Relaxed structures: P-3m1 Ta2C(0001) on F-43m Li2AgSb(110)

11 cells of Ta2C(0001) on 3 of Li2AgSb(110), with [5-4-10] along [1-1-2]; the film is strained by +3.4% and −3.0% in the plane and +0.1% along its normal. The learned potential PET-MAD placed the film on the substrate, for up to three pairs of terminations. DFT then relaxed up to 6 Å on each side of the interface, with the rest of the substrate held and the rest of the film rigid, and the same atoms of each slab alone.

The interface (30 Ag, 33 C, 60 Li, 30 Sb and 66 Ta atoms), relaxed in r2SCAN+rVV10:
219
Lattice="4.6549 6.583 0 -9.3098 6.583 0 0 0 50.4" pbc="T T F"
Sb -4.654 4.939 7.304
Sb 0.001 4.939 7.304
Sb -4.654 11.522 7.304
Li -2.326 3.525 7.402
Li 2.329 3.525 7.402
Li -2.326 10.108 7.402
Li 0.003 1.508 7.636
Li -4.652 8.091 7.636
Li 0.003 8.091 7.636
Ag -6.98 6.361 7.735
Ag -2.325 6.361 7.735
Ag 2.329 6.361 7.735
Sb -2.329 1.697 9.723
Ag -4.655 3.368 9.732
Ag 0 3.368 9.732
Sb -6.984 8.28 9.723
Sb -2.329 8.28 9.723
Ag -4.655 9.951 9.732
Li -4.651 6.456 9.754
Li 0.004 6.456 9.754
Li -4.651 13.039 9.754
Li -2.327 4.828 9.892
Li 2.328 4.828 9.892
Li -2.327 11.411 9.892
Li 0 1.646 12.092
Li -2.327 3.292 12.092
Li 2.327 3.291 12.092
Sb -4.655 4.937 12.092
Sb 0 4.937 12.092
Ag -6.982 6.583 12.092
Ag -2.327 6.583 12.092
Ag 2.327 6.583 12.092
Li -4.655 8.229 12.092
Li 0 8.229 12.092
Li -2.327 9.874 12.092
Sb -4.655 11.52 12.092
Li 0 0 14.42
Sb -2.327 1.646 14.42
Ag -4.655 3.291 14.42
Ag 0 3.292 14.42
Li -6.982 4.937 14.42
Li -2.327 4.937 14.42
Li 2.327 4.937 14.42
Li -4.655 6.583 14.42
Li 0 6.583 14.42
Sb -6.982 8.229 14.42
Sb -2.327 8.229 14.42
Ag -4.655 9.874 14.42
Li 0 1.646 16.747
Li -2.327 3.292 16.747
Li 2.327 3.292 16.747
Sb -4.655 4.937 16.747
Sb 0 4.937 16.747
Ag -6.982 6.583 16.747
Ag -2.327 6.583 16.747
Ag 2.327 6.583 16.747
Li -4.655 8.229 16.747
Li 0 8.229 16.747
Li -2.327 9.874 16.747
Sb -4.655 11.52 16.747
Li 0 0 19.074
Sb -2.327 1.646 19.074
Ag -4.655 3.291 19.074
Ag 0 3.292 19.074
Li -6.982 4.937 19.074
Li -2.327 4.937 19.074
Li 2.327 4.937 19.074
Li -4.655 6.583 19.074
Li 0 6.583 19.074
Sb -6.982 8.229 19.074
Sb -2.327 8.229 19.074
Ag -4.655 9.874 19.074
Li 0 1.646 21.402
Li -2.327 3.292 21.402
Li 2.327 3.292 21.402
Sb -4.655 4.937 21.402
Sb 0 4.937 21.402
Ag -6.982 6.583 21.402
Ag -2.327 6.583 21.402
Ag 2.327 6.583 21.402
Li -4.655 8.229 21.402
Li 0 8.229 21.402
Li -2.327 9.874 21.402
Sb -4.655 11.52 21.402
Li 0 0 23.729
Sb -2.327 1.646 23.729
Ag -4.655 3.291 23.729
Ag 0 3.292 23.729
Li -6.982 4.937 23.729
Li -2.327 4.937 23.729
Li 2.327 4.937 23.729
Li -4.655 6.583 23.729
Li 0 6.583 23.729
Sb -6.982 8.229 23.729
Sb -2.327 8.229 23.729
Ag -4.655 9.874 23.729
Li 2.327 3.382 26.049
Sb -0.041 4.971 26.04
Ag -2.489 6.49 26.003
Ag -7.012 6.624 26.009
Ag 2.293 6.626 25.99
Li -0.156 8.171 26.043
Sb -4.657 11.576 26
Li 0.012 1.748 26.094
Li -2.415 3.26 26.066
Sb -4.787 4.808 26.072
Li -4.724 8.239 26.143
Li -2.447 9.789 26.153
Li -6.926 4.972 28.343
Li 2.601 5.19 28.264
Li -9.046 6.667 28.291
Sb -6.772 8.381 28.334
Sb -1.983 1.649 28.406
Ag 0.375 3.582 28.419
Li -2.078 4.854 28.365
Li -4.669 6.263 28.412
Li 0.3 6.562 28.401
Ag -4.482 3.297 28.477
Sb -2.382 7.885 28.502
Ag -4.563 10.273 28.451
Ta 0.182 1.861 30.728
Ta -6.586 10.254 30.742
Ta -2.758 3.131 30.788
Ta -0.206 4.922 30.836
Ta -3.174 6.088 30.815
Ta 2.315 6.661 30.782
Ta -6.169 7.2 30.788
Ta -0.635 7.89 30.804
Ta -3.602 9.08 30.826
Ta -4.024 12.017 30.844
Ta -5.716 4.318 30.864
C -0.927 3.273 32.005
C -3.902 4.488 32.05
C 1.603 5.059 32.027
C -1.362 6.295 32.042
C 4.127 6.861 32.019
C -4.331 7.468 32.034
C 1.2 8.078 32.008
C -7.3 8.65 31.988
C -1.794 9.265 32.039
C -4.773 10.443 32.045
C -6.881 5.659 32.09
Ta -1.654 1.675 33.264
Ta 0.878 3.457 33.252
Ta -2.067 4.667 33.273
Ta 3.41 5.257 33.262
Ta -5.034 5.865 33.296
Ta 0.474 6.469 33.276
Ta -8.016 7.06 33.265
Ta -2.499 7.657 33.29
Ta -5.482 8.838 33.256
Ta 0.045 9.45 33.273
Ta -2.932 10.64 33.303
Ta 0.115 1.835 35.712
Ta -2.847 3.032 35.712
Ta -5.81 4.229 35.712
Ta -0.308 4.827 35.712
Ta -3.271 6.024 35.712
Ta 2.231 6.623 35.712
Ta -6.233 7.221 35.712
Ta -0.732 7.819 35.712
Ta -3.694 9.016 35.712
Ta -6.656 10.213 35.712
Ta -4.117 12.009 35.712
C -1.014 3.231 36.966
C -3.976 4.428 36.966
C 1.525 5.026 36.966
C -6.938 5.625 36.966
C -1.437 6.223 36.966
C 4.064 6.822 36.966
C -4.399 7.42 36.966
C 1.102 8.018 36.966
C -7.362 8.617 36.966
C -1.86 9.215 36.966
C -4.822 10.412 36.966
Ta -1.718 1.635 38.221
Ta 0.821 3.43 38.221
Ta -2.141 4.627 38.221
Ta 3.36 5.225 38.221
Ta -5.103 5.824 38.221
Ta 0.398 6.422 38.221
Ta -8.066 7.021 38.221
Ta -2.564 7.619 38.221
Ta -5.527 8.816 38.221
Ta -0.025 9.415 38.221
Ta -2.988 10.611 38.221
Ta 0.086 1.79 40.633
Ta -2.876 2.986 40.633
Ta -5.838 4.183 40.633
Ta -0.337 4.782 40.633
Ta -3.299 5.979 40.633
Ta 2.202 6.577 40.633
Ta -6.262 7.176 40.633
Ta -0.761 7.774 40.633
Ta -3.723 8.971 40.633
Ta -6.685 10.168 40.633
Ta -4.146 11.963 40.633
C -1.047 3.184 41.88
C -4.009 4.38 41.88
C 1.492 4.979 41.88
C -6.971 5.577 41.88
C -1.47 6.176 41.88
C 4.031 6.774 41.88
C -4.432 7.373 41.88
C 1.069 7.971 41.88
C -7.394 8.57 41.88
C -1.893 9.168 41.88
C -4.855 10.365 41.88
Ta -1.746 1.59 43.145
Ta 0.793 3.385 43.145
Ta -2.169 4.582 43.145
Ta 3.332 5.18 43.145
Ta -5.131 5.779 43.145
Ta 0.37 6.377 43.145
Ta -8.093 6.976 43.145
Ta -2.592 7.574 43.145
Ta -5.554 8.771 43.145
Ta -0.053 9.37 43.145
Ta -3.015 10.566 43.145

The strained slab of P-3m1 Ta2C(0001) alone (33 C and 66 Ta atoms), relaxed in r2SCAN+rVV10:
99
Lattice="4.6549 6.583 0 -9.3098 6.583 0 0 0 25.6" pbc="T T F"
Ta 0.242 1.937 6.646
Ta -2.72 3.134 6.646
Ta -5.682 4.331 6.646
Ta -0.181 4.929 6.646
Ta -3.143 6.126 6.646
Ta 2.358 6.725 6.646
Ta -6.105 7.323 6.646
Ta -0.604 7.922 6.646
Ta -3.566 9.119 6.646
Ta -6.528 10.316 6.646
Ta -3.99 12.111 6.646
C -0.464 0.336 7.862
C -0.887 3.328 7.862
C -3.849 4.525 7.862
C 1.652 5.124 7.862
C -6.811 5.722 7.862
C -1.31 6.321 7.862
C -4.272 7.518 7.862
C 1.229 8.116 7.862
C -7.235 8.714 7.862
C -1.733 9.313 7.862
C -4.695 10.51 7.862
Ta -1.598 1.724 9.107
Ta 0.941 3.519 9.107
Ta -2.021 4.716 9.107
Ta 3.48 5.315 9.107
Ta -4.983 5.913 9.107
Ta 0.518 6.511 9.107
Ta -7.945 7.11 9.107
Ta -2.444 7.708 9.107
Ta -5.406 8.905 9.107
Ta 0.095 9.504 9.107
Ta -2.867 10.701 9.107
Ta 0.159 1.859 11.546
Ta -2.803 3.055 11.546
Ta -5.766 4.252 11.546
Ta -0.264 4.851 11.546
Ta -3.227 6.048 11.546
Ta 2.275 6.646 11.546
Ta -6.189 7.245 11.546
Ta -0.688 7.843 11.546
Ta -3.65 9.04 11.546
Ta -6.612 10.237 11.546
Ta -4.073 12.032 11.546
C -0.97 3.255 12.8
C -3.932 4.451 12.8
C 1.569 5.05 12.8
C -6.894 5.648 12.8
C -1.393 6.247 12.8
C 4.108 6.845 12.8
C -4.355 7.444 12.8
C 1.146 8.042 12.8
C -7.318 8.641 12.8
C -1.816 9.239 12.8
C -4.778 10.436 12.8
Ta -1.674 1.658 14.055
Ta 0.865 3.454 14.055
Ta -2.097 4.651 14.055
Ta 3.404 5.249 14.055
Ta -5.059 5.848 14.055
Ta 0.442 6.446 14.055
Ta -8.022 7.044 14.055
Ta -2.52 7.643 14.055
Ta -5.483 8.84 14.055
Ta 0.019 9.438 14.055
Ta -2.944 10.635 14.055
Ta 0.13 1.813 16.468
Ta -2.832 3.01 16.468
Ta -5.794 4.207 16.468
Ta -0.293 4.806 16.468
Ta -3.256 6.002 16.468
Ta 2.246 6.601 16.468
Ta -6.218 7.199 16.468
Ta -0.716 7.798 16.468
Ta -3.679 8.995 16.468
Ta -6.641 10.192 16.468
Ta -4.102 11.987 16.468
C -1.003 3.207 17.714
C -3.965 4.404 17.714
C 1.536 5.003 17.714
C -6.927 5.601 17.714
C -1.426 6.199 17.714
C 4.075 6.798 17.714
C -4.388 7.396 17.714
C 1.113 7.995 17.714
C -7.35 8.593 17.714
C -1.849 9.192 17.714
C -4.811 10.389 17.714
Ta -1.702 1.613 18.979
Ta 0.837 3.409 18.979
Ta -2.125 4.606 18.979
Ta 3.376 5.204 18.979
Ta -5.087 5.802 18.979
Ta 0.414 6.401 18.979
Ta -8.049 6.999 18.979
Ta -2.548 7.598 18.979
Ta -5.51 8.795 18.979
Ta -0.009 9.393 18.979
Ta -2.971 10.59 18.979
